Relaxed structures: Fm-3m Al(111) on Fd-3m Lu2Sn2O7(110)

11 cells of Al(111) on 1 of Lu2Sn2O7(110), with [2-31] along [1-10]; the film is strained by +2.4% and −4.0% in the plane and +0.9% along its normal. The learned potential PET-MAD placed the film on the substrate, for up to three pairs of terminations. DFT then relaxed up to 6 Å on each side of the interface, with the rest of the substrate held and the rest of the film rigid, and the same atoms of each slab alone.

The interface (Al66Lu20O70Sn20), relaxed in r2SCAN+rVV10:
176
Lattice="7.2409 0 0 0 10.2401 0 0 0 46.08" pbc="T T F"
O 1.722 7.585 6.845
O 5.515 7.587 6.848
Sn 7.239 8.691 7.041
Lu 3.616 8.933 7.154
O 1.474 10.149 7.181
O 5.764 10.148 7.182
O 3.619 0.837 8.192
O 7.24 2.201 8.636
Sn 1.728 1.209 8.708
Sn 5.511 1.209 8.708
O 3.618 5.101 8.696
Lu 5.422 6.455 8.85
O 7.238 5.31 8.907
Lu 1.815 6.453 8.853
O 3.619 7.937 8.943
O 0 8.06 8.914
O 2.063 2.606 10.158
O 5.174 2.607 10.156
O 1.659 0.01 10.338
O 5.583 0.01 10.338
Sn 3.62 3.919 10.385
Lu -0.001 3.9 10.464
Sn 0 9.012 10.656
Lu 3.622 8.85 10.849
O 2.054 5.109 10.896
O 5.184 5.111 10.897
O 1.563 7.726 10.966
O 5.678 7.727 10.967
O 3.62 2.962 12.342
Lu 1.83 1.363 12.408
Lu 5.411 1.359 12.411
O -0.001 2.585 12.385
O 0 9.955 12.429
O 3.619 0.043 12.489
O 7.239 5.459 12.466
Sn 1.794 6.372 12.453
Sn 5.445 6.373 12.454
O 3.619 7.306 12.483
O 2.05 5.12 14.013
O 5.191 5.12 14.013
O 1.571 7.68 14.013
O 5.67 7.68 14.013
Lu 0 3.84 14.252
Sn 3.62 3.84 14.252
Sn 0 8.96 14.252
Lu 3.62 8.96 14.252
O 1.571 0 14.491
O 5.67 0 14.491
O 2.05 2.56 14.491
O 5.191 2.56 14.491
O 3.62 0.338 16.062
Sn 1.81 1.28 16.062
Sn 5.431 1.28 16.062
O 0 2.221 16.062
O 3.62 4.782 16.062
O 0 5.12 16.062
Lu 1.81 6.4 16.062
Lu 5.431 6.4 16.062
O 3.62 7.68 16.062
O 0 8.019 16.062
O 1.571 0 17.633
O 5.67 0 17.633
O 2.05 2.56 17.633
O 5.191 2.56 17.633
Lu 0 3.84 17.872
Sn 3.62 3.84 17.872
Sn 0 8.96 17.872
Lu 3.62 8.96 17.872
O 2.05 5.12 18.112
O 5.191 5.12 18.112
O 1.571 7.68 18.112
O 5.67 7.68 18.112
O 3.582 0.037 19.642
Lu 5.391 1.318 19.636
O 0 5.451 19.646
Lu 1.791 1.336 19.676
O 7.194 2.552 19.661
O 3.629 2.899 19.71
Sn 1.801 6.395 19.657
Sn 5.439 6.388 19.665
O 3.625 7.359 19.689
O 0.092 9.91 19.702
O 5.157 5.03 21.162
O 2.061 5.091 21.177
O 5.763 7.638 21.229
O 1.552 7.674 21.227
Lu 3.564 8.988 21.405
Sn 0.047 8.984 21.515
Sn 3.575 3.809 21.596
Lu 7.202 3.797 21.551
O 1.941 2.561 21.707
O 5.659 10.193 21.653
O 5.109 2.496 21.82
O 1.6 10.219 21.996
Lu 5.377 6.274 23.05
O 3.595 7.652 23.03
O 7.235 5.22 23.1
Lu 1.863 6.255 23.086
Sn 5.486 1.121 23.261
O 3.6 4.902 23.339
O 3.764 0.138 23.416
O 7.13 2.152 23.413
O 7.203 7.99 23.359
Sn 1.88 1.502 23.526
Lu 3.637 8.724 24.768
O 5.914 10.206 25.066
O 5.136 7.06 25.169
Sn 0.101 8.46 25.223
O 2.003 7.175 25.26
O 1.717 9.793 25.389
Al 6.031 0.684 26.74
Al 4.963 6.261 26.73
Al 2.264 7.014 27.034
Al 1.642 10.114 27.157
Al 0.906 2.535 27.296
Al 5.541 3.467 27.295
Al 3.558 1.691 27.411
Al 2.95 4.399 27.375
Al 0.24 5.265 27.46
Al 6.795 8.133 27.72
Al 4.156 9.038 27.733
Al 0.517 0.957 29.612
Al 1.296 8.405 29.611
Al 5.175 1.882 29.654
Al 2.505 2.846 29.689
Al 7.132 3.726 29.671
Al 4.517 4.677 29.671
Al 1.882 5.612 29.706
Al 3.863 7.396 29.742
Al 3.131 0.096 29.774
Al 6.474 6.513 29.776
Al 5.795 9.393 29.806
Al 4.779 0.351 31.992
Al 2.146 1.282 31.992
Al 6.754 2.212 31.992
Al 4.121 3.143 31.992
Al 1.488 4.074 31.992
Al 6.096 5.005 31.992
Al 3.463 5.936 31.992
Al 0.83 6.867 31.992
Al 5.437 7.798 31.992
Al 2.804 8.729 31.992
Al 0.171 9.66 31.992
Al 6.315 0.661 34.31
Al 3.682 1.592 34.31
Al 1.049 2.523 34.31
Al 5.657 3.454 34.31
Al 3.024 4.385 34.31
Al 0.391 5.316 34.31
Al 4.998 6.247 34.31
Al 2.365 7.177 34.31
Al 6.973 8.108 34.31
Al 4.34 9.039 34.31
Al 1.707 9.97 34.31
Al 3.291 0.024 36.618
Al 0.658 0.954 36.618
Al 5.265 1.885 36.618
Al 2.632 2.816 36.618
Al -0.001 3.747 36.618
Al 4.607 4.678 36.618
Al 1.974 5.609 36.618
Al 6.582 6.54 36.618
Al 3.949 7.471 36.618
Al 1.316 8.402 36.618
Al 5.924 9.333 36.618
Al 4.85 0.319 38.95
Al 2.217 1.25 38.95
Al 6.825 2.181 38.95
Al 4.192 3.112 38.95
Al 1.559 4.043 38.95
Al 6.167 4.974 38.95
Al 3.533 5.905 38.95
Al 0.9 6.836 38.95
Al 5.508 7.766 38.95
Al 2.875 8.697 38.95
Al 0.242 9.628 38.95

The strained slab of Fm-3m Al(111) alone (Al66), relaxed in r2SCAN+rVV10:
66
Lattice="7.2409 0 0 0 10.2401 0 0 0 25.6" pbc="T T F"
Al 6.115 0.843 7.039
Al 3.482 1.774 7.039
Al 0.849 2.706 7.039
Al 5.457 3.636 7.039
Al 2.824 4.567 7.039
Al 0.191 5.498 7.038
Al 4.798 6.429 7.038
Al 2.165 7.36 7.039
Al 6.773 8.291 7.038
Al 4.14 9.222 7.039
Al 1.507 10.153 7.039
Al 3.086 0.198 9.359
Al 0.452 1.128 9.359
Al 5.06 2.059 9.359
Al 2.427 2.99 9.359
Al 7.035 3.921 9.359
Al 4.402 4.852 9.359
Al 1.769 5.783 9.359
Al 6.377 6.714 9.359
Al 3.744 7.645 9.359
Al 1.111 8.576 9.359
Al 5.718 9.507 9.359
Al 4.666 0.509 11.641
Al 2.033 1.44 11.641
Al 6.641 2.371 11.641
Al 4.008 3.302 11.641
Al 1.375 4.233 11.641
Al 5.982 5.164 11.641
Al 3.349 6.095 11.641
Al 0.716 7.026 11.641
Al 5.324 7.957 11.641
Al 2.691 8.888 11.641
Al 0.058 9.819 11.641
Al 6.202 0.82 13.959
Al 3.569 1.751 13.959
Al 0.936 2.682 13.959
Al 5.544 3.612 13.959
Al 2.91 4.543 13.959
Al 0.278 5.474 13.959
Al 4.885 6.405 13.959
Al 2.252 7.336 13.959
Al 6.86 8.267 13.959
Al 4.227 9.198 13.959
Al 1.594 10.129 13.959
Al 3.177 0.182 16.267
Al 0.544 1.113 16.267
Al 5.152 2.044 16.267
Al 2.519 2.975 16.267
Al 7.127 3.906 16.267
Al 4.494 4.837 16.267
Al 1.861 5.768 16.267
Al 6.469 6.699 16.267
Al 3.836 7.63 16.267
Al 1.203 8.561 16.267
Al 5.811 9.492 16.267
Al 4.737 0.478 18.599
Al 2.104 1.409 18.599
Al 6.712 2.34 18.599
Al 4.079 3.271 18.599
Al 1.446 4.202 18.599
Al 6.053 5.133 18.599
Al 3.42 6.064 18.599
Al 0.787 6.994 18.599
Al 5.395 7.925 18.599
Al 2.762 8.856 18.599
Al 0.129 9.787 18.599
